Relaxed structures from a DFT study of perovskite SrHfO3 with 1 Ga for Hf and 1 F for O in 8 formula units; lowest arrangement found, stress-free

They can include metastable forms, forms that only their symmetry keeps from distorting, and reference structures, such as a clean host or a free molecule. Many lattices were held, and may come from another functional. Learned potentials proposed many of the starting structures, and made any amorphous part.

A crystal, started in the perovskite structure (1 F, 1 Ga, 7 Hf, 23 O and 8 Sr atoms), relaxed in PBEsol with the lattice free:
40
Lattice="8.0969 -0.0067 -0.0179 -0.0067 8.1399 -0.0055 -0.0179 -0.0055 8.0942" pbc="T T T"
O 2.315 1.693 -0.006
O 5.818 2.396 -0.006
Sr 7.989 4.104 0.046
O 5.909 5.751 -0.005
Sr 4 4.121 0.156
O 1.767 4.071 1.719
O 5.699 -0.002 1.772
O 0.017 1.684 1.755
O 0.017 6.468 1.839
Hf 2.043 2.033 2.032
Hf 6.09 2.034 2.018
Hf 2.041 6.113 2.031
Hf 6.094 6.11 2.014
O 4.067 5.761 2.215
O 4.061 2.402 2.303
O 6.478 4.075 2.271
O 2.311 0.003 2.359
Sr 0.093 8.111 3.917
O 6.354 1.673 4.046
O 6.277 6.45 4.039
Sr 4.19 8.095 3.981
O 1.739 2.284 4.073
Sr 3.939 4.151 4.134
O 1.857 5.863 4.104
Sr 8.078 4.125 4.173
O 5.906 4.061 5.686
F 1.705 0.011 5.844
O 4.041 1.688 5.803
O 4.015 6.374 5.883
Hf 6.08 2.022 6.069
Hf 2.058 2.152 6.101
Ga 2.059 5.966 6.102
Hf 6.088 6.105 6.066
O 2.371 4.08 6.315
O 0.064 5.873 6.264
O 0.025 2.274 6.374
O 6.289 -0.008 6.456
Sr 4.09 8.079 7.933
Sr 0.164 8.082 8.003
O 2.206 6.388 8.05

A crystal, started in the perovskite structure (1 F, 1 Ga, 7 Hf, 23 O and 8 Sr atoms), relaxed in r2SCAN+rVV10 with the lattice free:
40
Lattice="8.1016 -0.0074 -0.0063 -0.0075 8.1431 -0.0018 -0.0063 -0.0018 8.0995" pbc="T T T"
O 2.318 1.724 -0.003
O 5.822 2.384 0.004
Sr 8.016 4.107 0.047
O 5.939 5.762 0.006
Sr 4.004 4.126 0.133
O 5.724 -0.002 1.78
O 0.02 1.702 1.756
O 1.767 4.073 1.759
O 0.019 6.458 1.869
Hf 2.047 2.033 2.037
Hf 6.097 2.035 2.03
Hf 2.045 6.117 2.035
Hf 6.099 6.113 2.027
O 4.071 5.773 2.199
O 2.321 0.003 2.326
O 4.066 2.388 2.313
O 6.466 4.076 2.287
Sr 0.097 8.108 3.959
Sr 4.172 8.097 4.004
O 6.363 1.687 4.059
O 1.743 2.25 4.08
Sr 3.969 4.155 4.136
O 1.889 5.9 4.114
O 6.258 6.441 4.054
Sr 0.003 4.138 4.178
O 5.931 4.065 5.72
O 4.052 1.719 5.813
F 1.76 0.004 5.87
O 4.021 6.357 5.922
Hf 6.092 2.024 6.083
Hf 2.066 2.154 6.106
Ga 2.066 5.98 6.107
Hf 6.099 6.11 6.082
O 0.075 5.911 6.242
O 2.338 4.089 6.305
O 0.034 2.243 6.379
O 6.287 -0.006 6.452
Sr 0.153 8.089 8.021
Sr 4.09 8.085 7.968
O 2.195 6.37 8.057

A crystal, started in the perovskite structure (1 F, 1 Ga, 7 Hf, 23 O and 8 Sr atoms), relaxed in LDA with the lattice free:
40
Lattice="8.0269 -0.0075 -0.0189 -0.0075 8.0638 -0.0044 -0.0189 -0.0044 8.0235" pbc="T T T"
O 2.308 1.668 -0.005
O 5.753 2.39 -0.007
Sr 7.91 4.063 0.048
O 5.846 5.68 -0.005
Sr 3.951 4.083 0.163
O 5.629 -0.001 1.75
O 0.016 1.655 1.725
O 1.739 4.033 1.698
O 0.016 6.426 1.812
Hf 2.024 2.014 2.014
Hf 6.037 2.015 1.999
Hf 2.022 6.057 2.013
Hf 6.042 6.054 1.996
O 4.031 5.694 2.208
O 2.301 0.004 2.346
O 4.025 2.397 2.296
O 6.442 4.037 2.256
Sr 0.107 8.036 3.88
Sr 4.162 8.017 3.94
O 6.31 1.642 4.01
O 1.703 2.26 4.038
O 6.234 6.405 4.003
Sr 3.895 4.116 4.109
Sr 8.007 4.087 4.145
O 1.83 5.811 4.072
O 5.859 4.022 5.617
O 4.005 1.664 5.739
F 1.689 0.002 5.796
O 3.975 6.316 5.822
Hf 6.025 2.002 6.015
Hf 2.04 2.13 6.048
Ga 2.039 5.919 6.049
Hf 6.035 6.049 6.013
O 0.066 5.821 6.219
O 0.023 2.248 6.336
O 2.349 4.047 6.258
O 6.232 -0.008 6.418
Sr 0.173 8.009 7.921
Sr 4.056 8.002 7.855
O 2.195 6.331 7.977
